Relaxed point defects in MoZnN2 (R3m)

Each is one defect in a periodic cell, named by the atoms that it adds and removes. Nearby atoms may have rearranged, and its site needn't be the most stable one. Unless it was free, the lattice is the bulk crystal's, which may come from another functional.

One interstitial N atom (Mo20N41Zn20, charge -3), loosely relaxed in r2SCAN:
81
Lattice="7.2644 4.1941 -5.3701 -7.2644 4.1941 -5.3701 0 10.0659 0" pbc="T T T"
N 1.475 9.26 -9.477
N 0.046 11.732 -9.488
N 1.489 14.243 -9.488
N -1.408 9.237 -9.404
N -1.395 14.231 -9.402
N 0.049 16.78 -9.402
Zn -2.889 8.387 -8.055
Zn 1.308 10.825 -8.107
Zn 2.892 13.573 -8.103
Zn 0.014 8.363 -8.004
Zn 2.899 8.468 -8.029
Zn -1.468 10.922 -7.998
Zn -2.895 13.433 -8.006
Zn 0.066 13.39 -8.04
Zn -1.455 15.906 -8.015
Zn 1.444 15.966 -7.992
N 2.887 11.743 -7.62
N -4.356 7.543 -6.851
N -1.421 7.561 -6.698
N -2.881 10.088 -6.687
N -4.351 12.584 -6.661
N -2.895 15.065 -6.689
N 1.445 7.53 -6.632
N 4.373 7.522 -6.623
N 0.019 10.083 -6.632
N -1.483 12.58 -6.629
N -0.009 15.123 -6.638
N 2.911 15.078 -6.638
N 2.932 9.773 -6.484
N 1.189 12.728 -6.497
N 4.617 12.711 -6.495
Mo 2.905 11.738 -5.578
Mo -5.79 6.714 -5.484
Mo -2.913 6.716 -5.488
Mo -4.349 9.215 -5.479
Mo -7.237 4.197 -5.351
Mo -7.245 9.225 -5.375
Mo -1.458 9.23 -5.369
Mo -2.919 11.747 -5.351
Mo -5.785 11.755 -5.354
Mo -4.355 14.265 -5.381
Mo -1.465 4.202 -5.348
Mo 1.413 4.235 -5.31
Mo 4.404 4.223 -5.315
Mo -0.01 6.707 -5.346
Mo 2.914 6.693 -5.333
Mo 5.833 6.699 -5.345
Mo 1.44 9.182 -5.309
Mo 4.395 9.171 -5.297
Mo 5.887 11.746 -5.308
Mo -0.058 11.752 -5.308
N -4.352 7.547 -4.45
N -2.934 5.067 -4.11
N -1.502 7.542 -4.11
N -2.94 10.05 -4.105
N 2.908 10.095 -4.068
N -4.36 12.603 -4.062
N 1.459 12.558 -4.092
N 4.349 12.552 -4.08
N -0.045 5.059 -4.03
N 2.904 5.053 -4.046
N 1.435 7.533 -4.032
N 4.382 7.521 -4.024
N -0.051 10.039 -4.032
N -1.502 12.591 -4.029
Zn 2.897 11.744 -2.791
Zn 1.429 4.199 -2.677
Zn -2.785 6.642 -2.729
Zn 2.896 6.713 -2.652
Zn -1.533 9.195 -2.666
Zn -1.473 4.188 -2.63
Zn -0.002 6.739 -2.632
Zn 1.437 9.237 -2.645
Zn -0.012 11.708 -2.644
Zn -2.908 11.774 -2.622
N -0.024 3.36 -1.335
N -1.468 5.877 -1.264
N 1.439 5.897 -1.324
N 0.039 8.389 -1.27
N -1.437 10.924 -1.263
N 1.455 10.875 -1.325

One interstitial Zn atom (Mo20N40Zn21, charge +2), loosely relaxed in r2SCAN:
81
Lattice="7.2644 4.1941 -5.3701 -7.2644 4.1941 -5.3701 0 10.0659 0" pbc="T T T"
Mo 0.008 8.398 -10.713
N 1.472 9.223 -9.455
N 0.009 11.756 -9.459
N -1.453 14.26 -9.453
N 1.435 14.272 -9.529
N 0.005 16.787 -9.456
N -1.451 9.248 -9.44
Zn 2.807 8.214 -8.056
Zn -0.198 13.388 -8.058
Zn -2.908 8.389 -8.027
Zn -0.055 8.465 -8.034
Zn -1.469 10.892 -8.042
Zn 1.493 10.932 -8.041
Zn -2.909 13.413 -8.037
Zn -1.493 15.958 -8.03
Zn 1.283 16.077 -8.041
Zn 2.351 13.757 -7.93
N -4.373 7.541 -6.691
N -1.433 7.537 -6.689
N 1.456 7.547 -6.655
N 4.359 7.574 -6.671
N -2.904 10.067 -6.688
N 0.016 10.075 -6.69
N -4.35 12.567 -6.672
N -1.457 12.567 -6.671
N -2.905 15.076 -6.698
N 0.024 15.08 -6.677
N 2.894 10.091 -6.639
N 1.464 12.569 -6.637
N 4.363 12.594 -6.555
N 2.933 15.122 -6.625
Mo -5.807 6.703 -5.378
Mo -2.902 6.69 -5.423
Mo 0.007 6.7 -5.375
Mo 2.909 6.723 -5.361
Mo 5.814 6.723 -5.362
Mo -4.368 9.232 -5.416
Mo -1.436 9.229 -5.417
Mo 1.461 9.227 -5.389
Mo 4.362 9.228 -5.352
Mo -5.801 11.745 -5.389
Mo -2.902 11.739 -5.384
Mo 0.001 11.741 -5.39
Mo -4.359 14.247 -5.395
Mo -1.444 14.25 -5.394
Mo 1.454 4.207 -5.343
Mo 4.365 4.206 -5.339
Mo 5.821 11.75 -5.348
Mo 2.908 11.751 -5.348
N -2.908 4.998 -4.169
N 0.015 10.075 -4.16
N -0.026 5.027 -4.083
N 2.899 5.052 -4.069
N -4.369 7.536 -4.128
N -1.446 7.534 -4.126
N 1.439 7.561 -4.088
N 4.354 7.562 -4.081
N -2.906 10.074 -4.124
N 2.899 10.066 -4.082
N -4.362 12.561 -4.101
N -1.453 12.56 -4.104
N 1.442 12.593 -4.087
N 4.358 12.589 -4.056
Zn -2.911 8.38 -3.076
Zn -1.366 4.01 -2.686
Zn 1.492 4.27 -2.664
Zn -0.049 6.734 -2.671
Zn 2.909 6.691 -2.672
Zn 1.642 9.19 -2.685
Zn -2.91 11.667 -2.662
Zn 2.932 11.767 -2.661
Zn 0.158 11.881 -2.673
Zn -2.903 6.056 -2.576
Zn -0.904 9.558 -2.562
N 0 3.354 -1.286
N -1.438 5.895 -1.268
N 1.441 5.882 -1.319
N -0.005 8.375 -1.269
N -1.478 10.929 -1.258
N 1.433 10.888 -1.307
Mo 0.004 5.036 -0.018

One interstitial Mo atom (Mo21N40Zn20, charge +4, atomic moments summing to 1.9 μB), loosely relaxed in r2SCAN:
81
Lattice="7.2644 4.1941 -5.3701 -7.2644 4.1941 -5.3701 0 10.0659 0" pbc="T T T"
N -1.481 9.212 -9.586
N 0.052 16.769 -9.571
N -1.411 14.274 -9.469
N 1.505 14.252 -9.479
N 1.502 9.32 -9.429
N 0.097 11.748 -9.432
Zn -0.396 9.669 -8.232
Zn 1.704 15.653 -8.076
Zn -1.648 15.777 -8.077
Zn 2.928 8.325 -8.019
Zn -2.911 8.405 -8.028
Mo 1.66 11.052 -8.034
Zn -0.044 13.484 -8.014
Zn 3.119 13.463 -8.033
Zn -3.145 13.634 -8.008
Zn 0.114 7.403 -7.853
Zn -2.022 11.404 -7.901
N -4.283 7.585 -6.661
N 4.404 7.589 -6.67
N 2.946 10.124 -6.654
N 1.511 12.63 -6.652
N 4.408 12.591 -6.679
N 0.05 15.183 -6.663
N -1.406 7.621 -6.615
N 1.542 7.631 -6.592
N -2.82 10.099 -6.628
N -4.274 12.601 -6.643
N -1.355 12.659 -6.588
N -2.858 15.137 -6.61
N 2.969 15.135 -6.648
N 0.119 10.155 -6.533
Mo 1.51 4.251 -5.364
Mo -5.747 6.745 -5.393
Mo -2.843 6.748 -5.355
Mo 2.968 6.742 -5.37
Mo 5.853 6.742 -5.391
Mo -7.205 9.241 -5.363
Mo -4.293 9.265 -5.376
Mo 4.421 9.269 -5.387
Mo -5.746 11.759 -5.393
Mo 2.975 11.792 -5.351
Mo 5.872 11.759 -5.399
Mo -7.209 14.274 -5.4
Mo 4.403 14.274 -5.401
Mo -4.305 4.227 -5.338
Mo -1.395 4.255 -5.337
Mo 0.065 6.758 -5.308
Mo -1.387 9.277 -5.327
Mo 1.529 9.272 -5.315
Mo -2.848 11.79 -5.318
Mo 0.065 11.813 -5.312
N 4.392 7.604 -4.164
N -2.867 5.083 -4.058
N 0.058 5.083 -4.066
N 2.966 5.065 -4.091
N -4.318 7.582 -4.106
N -1.407 7.593 -4.06
N 1.52 7.591 -4.052
N -2.859 10.107 -4.069
N 2.965 10.129 -4.088
N -4.335 12.602 -4.066
N 4.423 12.613 -4.096
N 1.513 12.651 -4.071
N 0.059 10.119 -4.035
N -1.4 12.646 -4.048
Zn -1.413 4.21 -2.65
Zn 1.44 4.223 -2.665
Zn -2.742 6.685 -2.652
Zn 2.731 6.682 -2.673
Zn -1.373 9.257 -2.653
Zn 2.819 11.866 -2.659
Zn -0.001 6.727 -2.642
Zn 1.421 9.265 -2.639
Zn -2.787 11.8 -2.645
Zn 0.021 11.779 -2.641
N 0.053 3.379 -1.285
N -1.383 5.879 -1.292
N 1.507 5.868 -1.281
N 0.066 8.4 -1.31
N -1.398 10.929 -1.314
N 1.528 10.924 -1.281

One interstitial Mo atom (Mo21N40Zn20, charge +2, atomic moments summing to 1.8 μB), loosely relaxed in r2SCAN:
81
Lattice="7.2644 4.1941 -5.3701 -7.2644 4.1941 -5.3701 0 10.0659 0" pbc="T T T"
N -1.475 9.208 -9.542
N -1.405 14.261 -9.452
N 1.501 14.254 -9.493
N 0.046 16.765 -9.542
N 1.535 9.303 -9.432
N 0.11 11.768 -9.428
Zn -0.211 9.899 -8.382
Zn 1.618 15.691 -8.059
Zn -1.533 15.79 -8.051
Zn -2.84 8.426 -8.029
Zn 2.921 8.379 -8.03
Mo 1.843 11.158 -7.992
Zn 0.014 13.402 -8.012
Zn 3.081 13.481 -8.045
Zn -3.061 13.612 -8.012
Zn 0.117 7.62 -7.901
Zn -1.998 11.357 -7.896
N -4.291 7.588 -6.707
N 4.396 7.587 -6.671
N -4.286 12.587 -6.661
N 4.388 12.581 -6.664
N 0.056 15.155 -6.665
N -1.399 7.618 -6.639
N 1.539 7.616 -6.601
N -2.821 10.09 -6.635
N 2.938 10.1 -6.568
N -1.363 12.644 -6.587
N -2.849 15.118 -6.645
N 2.948 15.11 -6.647
N 0.083 10.136 -6.535
N 1.467 12.615 -6.541
Mo -4.309 4.217 -5.363
Mo -5.738 6.743 -5.414
Mo -2.848 6.731 -5.406
Mo 2.959 6.736 -5.373
Mo 5.849 6.73 -5.394
Mo -7.215 9.244 -5.374
Mo -4.306 9.265 -5.418
Mo 4.408 9.264 -5.367
Mo -5.759 11.758 -5.395
Mo 5.856 11.755 -5.384
Mo -7.222 14.271 -5.4
Mo 4.393 14.264 -5.386
Mo -1.398 4.241 -5.341
Mo 1.497 4.232 -5.336
Mo 0.05 6.745 -5.33
Mo -1.394 9.266 -5.332
Mo 1.511 9.258 -5.303
Mo -2.862 11.779 -5.32
Mo 0.046 11.798 -5.279
Mo 2.952 11.776 -5.311
N -4.297 7.586 -4.203
N -2.879 5.076 -4.084
N 0.037 5.081 -4.061
N 2.961 5.069 -4.08
N -1.432 7.57 -4.074
N 1.502 7.568 -4.058
N 4.39 7.588 -4.15
N -2.888 10.087 -4.074
N -4.345 12.601 -4.069
N 4.422 12.603 -4.069
N 0.036 10.095 -4.021
N 2.95 10.106 -4.038
N -1.432 12.636 -4.033
N 1.494 12.638 -4.017
Zn -1.412 4.213 -2.65
Zn 1.465 4.214 -2.654
Zn -2.742 6.69 -2.68
Zn 0.004 6.739 -2.65
Zn 2.75 6.693 -2.675
Zn -1.405 9.257 -2.651
Zn 1.438 9.268 -2.631
Zn -2.832 11.808 -2.64
Zn 0.023 11.771 -2.625
Zn 2.878 11.846 -2.644
N 0.041 3.376 -1.291
N -1.414 5.881 -1.292
N 1.478 5.886 -1.307
N 0.043 8.399 -1.311
N -1.421 10.919 -1.311
N 1.511 10.918 -1.292

One interstitial Mo atom (Mo21N40Zn20, charge +3, atomic moments summing to 2.8 μB), loosely relaxed in r2SCAN:
81
Lattice="7.2644 4.1941 -5.3701 -7.2644 4.1941 -5.3701 0 10.0659 0" pbc="T T T"
N -1.49 9.205 -9.57
N 0.047 16.772 -9.558
N -1.405 14.268 -9.46
N 1.498 14.252 -9.479
N 1.507 9.306 -9.43
N 0.089 11.751 -9.432
Zn -0.291 9.769 -8.332
Zn 1.658 15.668 -8.066
Zn -1.598 15.774 -8.062
Zn -2.867 8.418 -8.026
Zn 2.915 8.358 -8.024
Mo 1.723 11.089 -8.002
Zn -0.023 13.441 -8.018
Zn 3.116 13.478 -8.034
Zn -3.102 13.612 -8.008
Zn 0.108 7.494 -7.866
Zn -1.996 11.37 -7.902
N -4.288 7.587 -6.677
N 4.398 7.588 -6.675
N 4.394 12.582 -6.673
N 0.049 15.173 -6.663
N -1.41 7.621 -6.617
N 1.541 7.627 -6.593
N -2.828 10.094 -6.63
N 2.959 10.116 -6.604
N -4.282 12.596 -6.649
N 1.508 12.639 -6.596
N -1.361 12.655 -6.591
N -2.858 15.13 -6.622
N 2.956 15.124 -6.65
N 0.097 10.14 -6.544
Mo -5.749 6.742 -5.41
Mo -2.846 6.742 -5.367
Mo 2.963 6.739 -5.372
Mo 5.846 6.728 -5.401
Mo -7.207 9.242 -5.369
Mo -4.303 9.265 -5.386
Mo 4.423 9.261 -5.373
Mo -5.753 11.761 -5.391
Mo 5.866 11.757 -5.393
Mo 4.393 14.266 -5.396
Mo -4.307 4.222 -5.347
Mo -1.401 4.252 -5.338
Mo 1.502 4.252 -5.348
Mo 0.057 6.75 -5.313
Mo -1.396 9.275 -5.329
Mo 1.526 9.273 -5.314
Mo -2.856 11.787 -5.319
Mo 0.06 11.802 -5.31
Mo 2.971 11.786 -5.321
N 4.392 7.591 -4.156
N -2.876 5.079 -4.065
N 0.045 5.082 -4.06
N 2.963 5.067 -4.083
N -4.313 7.586 -4.143
N -1.418 7.587 -4.062
N 1.513 7.585 -4.057
N -2.873 10.101 -4.071
N 2.962 10.116 -4.062
N -4.341 12.602 -4.065
N 1.502 12.646 -4.05
N 4.427 12.609 -4.079
N 0.052 10.112 -4.037
N -1.409 12.641 -4.049
Zn 1.459 4.219 -2.658
Zn -2.733 6.689 -2.66
Zn 2.747 6.691 -2.674
Zn -1.383 9.26 -2.655
Zn 2.848 11.861 -2.65
Zn -1.409 4.212 -2.65
Zn 0.014 6.733 -2.644
Zn 1.432 9.272 -2.64
Zn -2.806 11.816 -2.648
Zn 0.025 11.778 -2.639
N 0.047 3.377 -1.293
N -1.394 5.878 -1.291
N 1.497 5.877 -1.291
N 0.056 8.397 -1.317
N -1.417 10.919 -1.325
N 1.52 10.92 -1.29
Mo 0.039 10.078 -0.041

One interstitial Mo atom (Mo21N40Zn20, charge +1, atomic moments summing to 0.9 μB), loosely relaxed in r2SCAN:
81
Lattice="7.2644 4.1941 -5.3701 -7.2644 4.1941 -5.3701 0 10.0659 0" pbc="T T T"
N -1.449 9.225 -9.516
N 1.495 14.256 -9.511
N 0.056 16.768 -9.531
N 1.553 9.293 -9.43
N 0.104 11.787 -9.433
N -1.4 14.259 -9.447
Zn -0.133 9.958 -8.387
Zn 1.618 15.668 -8.062
Zn -2.815 8.432 -8.025
Zn 2.92 8.387 -8.036
Mo 1.944 11.187 -7.988
Zn 0.021 13.389 -8.022
Zn 3.113 13.458 -8.038
Zn -3.047 13.6 -8.019
Zn -1.516 15.794 -8.048
Zn 0.132 7.654 -7.905
Zn -1.983 11.333 -7.899
N -4.296 7.588 -6.739
N 4.382 7.59 -6.672
N -4.287 12.584 -6.671
N -2.844 15.106 -6.66
N 0.057 15.149 -6.67
N -1.39 7.614 -6.642
N 1.538 7.621 -6.591
N -2.825 10.086 -6.637
N -1.361 12.631 -6.588
N 4.423 12.617 -6.61
N 2.951 15.105 -6.642
N 0.055 10.115 -6.518
N 2.927 10.087 -6.537
N 1.46 12.611 -6.541
Mo -4.305 4.215 -5.373
Mo 4.401 4.207 -5.358
Mo -5.74 6.747 -5.435
Mo -2.849 6.73 -5.429
Mo 2.953 6.735 -5.365
Mo 5.838 6.734 -5.397
Mo -7.22 9.247 -5.387
Mo -4.316 9.259 -5.436
Mo 4.407 9.263 -5.355
Mo -5.763 11.757 -5.398
Mo 5.858 11.762 -5.366
Mo -1.403 4.231 -5.347
Mo 1.496 4.233 -5.333
Mo 0.05 6.737 -5.326
Mo -1.413 9.252 -5.323
Mo 1.498 9.259 -5.286
Mo -2.868 11.776 -5.32
Mo 0.041 11.784 -5.279
Mo 2.952 11.775 -5.298
N -4.311 7.579 -4.271
N -2.878 5.071 -4.104
N 0.026 5.071 -4.062
N 2.956 5.073 -4.068
N -1.448 7.558 -4.073
N 1.494 7.563 -4.05
N 4.387 7.587 -4.142
N -2.905 10.079 -4.075
N -4.349 12.6 -4.071
N 0.019 10.09 -4.01
N 2.944 10.104 -4.026
N -1.44 12.631 -4.034
N 1.486 12.634 -4.02
N 4.423 12.607 -4.044
Zn -1.434 4.224 -2.654
Zn 1.462 4.216 -2.661
Zn -2.763 6.719 -2.684
Zn -0.009 6.736 -2.652
Zn 2.749 6.694 -2.676
Zn 2.883 11.84 -2.652
Zn -1.408 9.259 -2.642
Zn 1.433 9.268 -2.627
Zn -2.839 11.807 -2.639
Zn 0.018 11.776 -2.622
N 0.026 3.377 -1.305
N -1.432 5.892 -1.296
N 1.464 5.893 -1.324
N 0.037 8.401 -1.312
N -1.428 10.923 -1.304
N 1.504 10.912 -1.299
Mo 0.039 10.077 -0.028

N in place of one Zn atom (Mo20N41Zn19, charge +1), loosely relaxed in r2SCAN:
80
Lattice="7.2644 4.1941 -5.3701 -7.2644 4.1941 -5.3701 0 10.0659 0" pbc="T T T"
N 0.005 16.584 -9.579
N 0.004 11.75 -9.466
N -1.454 14.225 -9.488
N 1.459 14.223 -9.488
N -1.234 9.284 -9.407
N 1.231 9.28 -9.399
N -0.005 8.757 -8.802
Zn -2.828 8.403 -7.968
Zn 2.81 8.411 -7.974
Zn -1.413 11.002 -7.951
Zn 1.4 11.007 -7.955
Zn -2.873 13.49 -8.038
Zn -0.012 13.549 -8.044
Zn 2.856 13.498 -8.034
Zn -1.348 16.166 -8.041
Zn 1.341 16.166 -8.041
N -2.886 10.065 -6.671
N 2.9 10.066 -6.674
N -4.336 12.579 -6.665
N 4.357 12.582 -6.66
N 0.007 15.095 -6.659
N -4.342 7.514 -6.645
N -1.496 7.522 -6.609
N 1.508 7.522 -6.611
N 4.358 7.514 -6.646
N 0.008 10.142 -6.598
N -1.438 12.602 -6.63
N 1.46 12.603 -6.633
N -2.92 15.074 -6.627
N 2.935 15.078 -6.628
Mo -1.452 4.194 -5.351
Mo 1.472 4.195 -5.353
Mo -5.826 6.705 -5.377
Mo 0.008 6.715 -5.38
Mo 5.839 6.706 -5.374
Mo -4.341 9.193 -5.375
Mo -1.431 9.221 -5.385
Mo 1.45 9.226 -5.385
Mo 4.357 9.195 -5.378
Mo -5.799 11.668 -5.417
Mo -2.902 11.736 -5.356
Mo 2.915 11.735 -5.359
Mo 5.813 11.666 -5.413
Mo -4.358 14.216 -5.352
Mo -2.912 6.684 -5.338
Mo 2.93 6.691 -5.337
Mo 0.011 11.757 -5.321
Mo 4.374 14.222 -5.347
N -2.954 4.998 -4.066
N 0.005 5.038 -4.088
N 2.957 5.002 -4.069
N -4.391 7.528 -4.082
N -1.455 7.54 -4.08
N 1.454 7.542 -4.078
N 4.394 7.535 -4.079
N -2.905 10.052 -4.093
N -0.001 10.055 -4.074
N 2.914 10.053 -4.095
N -4.393 12.555 -4.091
N -1.472 12.583 -4.054
N 1.48 12.582 -4.056
N 4.398 12.555 -4.09
Zn -1.499 4.165 -2.667
Zn 1.471 4.165 -2.668
Zn -2.944 6.718 -2.655
Zn -0.01 6.67 -2.694
Zn 2.928 6.708 -2.656
Zn -1.485 9.21 -2.694
Zn 1.467 9.206 -2.697
Zn -2.958 11.739 -2.653
Zn -0.01 11.708 -2.657
Zn 2.944 11.734 -2.652
N 0.009 3.314 -1.314
N -1.465 5.815 -1.327
N 1.486 5.815 -1.321
N 0.007 8.331 -1.33
N -1.449 10.863 -1.283
N 1.461 10.861 -1.282
Mo 0.007 9.972 -0.051
Mo 0.008 4.992 -0.027

N in place of one Zn atom (Mo20N41Zn19, charge -3), loosely relaxed in r2SCAN:
80
Lattice="7.2644 4.1941 -5.3701 -7.2644 4.1941 -5.3701 0 10.0659 0" pbc="T T T"
N 0.044 16.796 -9.651
N 1.434 9.264 -9.5
N 0.005 11.772 -9.504
N -1.43 14.292 -9.482
N 1.439 14.318 -9.484
Zn -3.197 8.141 -8.175
Zn 1.334 10.869 -8.06
Zn -0.039 13.278 -8.056
Zn -1.554 15.781 -8.116
Zn 1.001 6.263 -8.015
Zn 2.653 8.427 -8.043
Zn -2.761 13.111 -8.044
Zn 2.773 13.561 -8.046
Zn -1.023 9.562 -7.949
N -1.393 7.609 -7.64
N 4.342 12.607 -6.75
N 4.346 7.592 -6.692
N 2.894 10.071 -6.683
N -4.282 12.639 -6.689
N 1.433 12.629 -6.683
N 2.889 15.146 -6.673
N -2.866 5.152 -6.597
N -4.287 7.578 -6.596
N 1.474 7.572 -6.564
N -2.819 10.082 -6.589
N -1.41 12.683 -6.603
N 0.011 15.19 -6.602
N 0.058 10.13 -6.518
N -1.407 7.603 -6.303
Mo 5.842 11.776 -5.46
Mo 4.373 14.294 -5.476
Mo -4.32 4.24 -5.372
Mo 1.473 4.238 -5.374
Mo 2.94 6.748 -5.361
Mo -5.783 6.754 -5.387
Mo 5.834 6.768 -5.437
Mo 4.381 9.258 -5.398
Mo -5.76 11.769 -5.432
Mo -2.864 11.793 -5.356
Mo 2.91 11.774 -5.438
Mo -1.427 4.26 -5.33
Mo -4.318 9.267 -5.348
Mo 1.489 9.256 -5.33
Mo 0.03 11.81 -5.337
Mo -2.902 6.748 -5.217
Mo 0.065 6.75 -5.22
Mo -1.416 9.303 -5.205
N 5.819 5.099 -4.352
N 4.335 12.575 -4.254
N 2.956 5.044 -4.103
N 4.403 7.564 -4.14
N 2.966 10.108 -4.101
N -4.381 12.635 -4.101
N -1.435 12.643 -4.06
N 1.514 12.628 -4.083
N -2.923 5.036 -4.02
N 0.038 5.037 -4.028
N -4.413 7.604 -4.025
N 1.557 7.585 -4.012
N 0.082 10.144 -4.013
N -2.93 10.153 -4.029
N -1.427 7.588 -3.923
Zn -1.543 4.209 -2.655
Zn 1.384 4.195 -2.664
Zn 3.138 6.605 -2.65
Zn 1.524 9.195 -2.654
Zn 2.936 11.588 -2.673
Zn -3.073 11.821 -2.673
Zn -0.009 11.771 -2.662
Zn -2.972 6.735 -2.615
Zn 0.047 6.723 -2.609
Zn -1.478 9.275 -2.615
N 0.053 8.421 -1.374
N -1.441 10.962 -1.4
N 0.041 3.4 -1.332
N -1.425 5.882 -1.328
N 1.532 5.883 -1.336
N 1.509 10.958 -1.325
Mo 0.039 10.101 -0.075
Mo 0.04 5.067 -0.032

N in place of one Zn atom (Mo20N41Zn19, charge -5), loosely relaxed in r2SCAN:
80
Lattice="7.2644 4.1941 -5.3701 -7.2644 4.1941 -5.3701 0 10.0659 0" pbc="T T T"
Mo 0.008 8.383 -9.925
N 0.001 11.71 -9.488
N -1.473 14.212 -9.479
N 1.471 14.208 -9.483
N -0.003 16.448 -9.508
N 0.023 8.418 -8.287
Zn -0.01 13.419 -8.065
Zn -2.783 8.384 -8.038
Zn 2.775 8.384 -8.038
Zn -1.385 10.792 -8.029
Zn 1.377 10.796 -8.033
Zn -2.892 13.416 -8.044
Zn 2.886 13.418 -8.046
Zn -1.397 16.044 -8.035
Zn 1.386 16.047 -8.027
N -4.286 7.586 -6.697
N 4.297 7.592 -6.695
N -2.882 10.087 -6.665
N 2.885 10.087 -6.664
N -4.317 12.559 -6.694
N -1.424 12.583 -6.667
N 1.428 12.584 -6.669
N 4.324 12.566 -6.7
N -2.816 15.116 -6.705
N 0.009 15.103 -6.669
N 2.832 15.112 -6.697
N -1.498 7.536 -6.602
N 1.51 7.535 -6.594
N 0 10.174 -6.572
Mo -1.421 4.214 -5.38
Mo 1.439 4.207 -5.381
Mo -5.747 6.741 -5.431
Mo -2.879 6.719 -5.359
Mo 0.006 6.741 -5.381
Mo 2.898 6.722 -5.352
Mo 5.762 6.742 -5.427
Mo -4.321 9.225 -5.389
Mo -1.434 9.239 -5.364
Mo 1.447 9.238 -5.361
Mo 4.336 9.221 -5.389
Mo -5.79 11.674 -5.417
Mo 5.799 11.675 -5.425
Mo -2.89 11.751 -5.374
Mo 2.895 11.752 -5.379
Mo -4.273 14.278 -5.429
Mo 4.297 14.274 -5.429
Mo 0.007 11.778 -5.315
N -5.515 5.19 -4.155
N -2.86 5.026 -4.096
N 2.867 5.029 -4.097
N 0.005 5.058 -4.084
N 5.53 5.182 -4.148
N -4.344 7.582 -4.094
N -1.456 7.571 -4.076
N 1.454 7.569 -4.07
N 4.35 7.582 -4.088
N -2.902 10.064 -4.096
N -0.001 10.078 -4.063
N 2.904 10.067 -4.093
N -4.374 12.586 -4.106
N -1.456 12.614 -4.08
N 1.461 12.611 -4.083
N 4.369 12.589 -4.114
Zn -1.48 4.142 -2.672
Zn 1.474 4.148 -2.674
Zn -2.94 6.692 -2.675
Zn -0.004 6.682 -2.688
Zn 2.929 6.699 -2.674
Zn -2.955 11.745 -2.697
Zn 2.948 11.742 -2.7
Zn -1.387 9.249 -2.539
Zn 1.381 9.251 -2.537
Zn -0.002 11.612 -2.509
N 0.006 8.236 -1.39
N -1.599 10.974 -1.409
N 1.604 10.967 -1.405
N 0.006 3.358 -1.341
N -1.487 5.819 -1.335
N 1.492 5.818 -1.331
Mo 0.005 4.999 -0.035

N in place of one Zn atom (Mo20N41Zn19, charge -4, atomic moments summing to 0.9 μB), loosely relaxed in r2SCAN:
80
Lattice="7.2644 4.1941 -5.3701 -7.2644 4.1941 -5.3701 0 10.0659 0" pbc="T T T"
Mo 0.005 8.383 -9.972
N 0.004 11.705 -9.484
N -1.47 14.209 -9.487
N 1.47 14.205 -9.49
N 0 16.437 -9.521
N 0.02 8.416 -8.34
Zn -0.008 13.425 -8.062
Zn -2.77 8.384 -8.031
Zn 2.767 8.384 -8.035
Zn -1.376 10.79 -8.022
Zn 1.375 10.797 -8.027
Zn -2.889 13.413 -8.045
Zn 2.88 13.417 -8.046
Zn -1.393 16.055 -8.029
Zn 1.387 16.059 -8.025
N -4.286 7.585 -6.697
N 4.298 7.592 -6.693
N -2.881 10.086 -6.666
N 2.886 10.09 -6.664
N -4.325 12.564 -6.695
N -1.426 12.581 -6.665
N 1.429 12.582 -6.666
N 4.332 12.572 -6.697
N -2.819 15.111 -6.703
N 0.008 15.103 -6.67
N 2.832 15.112 -6.701
N -1.492 7.539 -6.598
N 1.504 7.542 -6.593
N 0.001 10.163 -6.568
Mo -1.423 4.212 -5.38
Mo 1.442 4.212 -5.383
Mo -5.742 6.736 -5.427
Mo -2.876 6.718 -5.359
Mo 0.009 6.74 -5.378
Mo 2.89 6.72 -5.354
Mo 5.756 6.739 -5.422
Mo -4.321 9.225 -5.39
Mo -1.434 9.242 -5.358
Mo 1.448 9.241 -5.356
Mo 4.337 9.224 -5.389
Mo -5.796 11.668 -5.417
Mo 5.806 11.67 -5.421
Mo -2.889 11.751 -5.374
Mo 2.899 11.754 -5.378
Mo -4.28 14.284 -5.427
Mo 4.292 14.284 -5.424
Mo 0.003 11.773 -5.315
N -5.507 5.195 -4.167
N 5.52 5.189 -4.16
N -2.862 5.025 -4.102
N 2.864 5.029 -4.101
N 0.004 5.054 -4.084
N -4.342 7.582 -4.099
N -1.455 7.567 -4.073
N 1.453 7.569 -4.066
N 4.346 7.585 -4.097
N -2.905 10.068 -4.092
N 2.907 10.073 -4.09
N -4.375 12.587 -4.108
N -1.461 12.612 -4.077
N 1.462 12.61 -4.082
N 4.375 12.59 -4.112
N -0.001 10.077 -4.05
Zn -1.481 4.144 -2.674
Zn 1.474 4.149 -2.677
Zn -2.941 6.692 -2.676
Zn -0.004 6.687 -2.686
Zn 2.934 6.697 -2.674
Zn -2.949 11.742 -2.692
Zn 2.942 11.74 -2.695
Zn -1.398 9.243 -2.552
Zn 1.391 9.244 -2.552
Zn -0.004 11.627 -2.526
N 0.005 8.252 -1.359
N -1.584 10.967 -1.375
N 1.586 10.959 -1.375
N 0.006 3.347 -1.339
N -1.483 5.818 -1.336
N 1.492 5.817 -1.33
Mo 0.007 4.989 -0.035
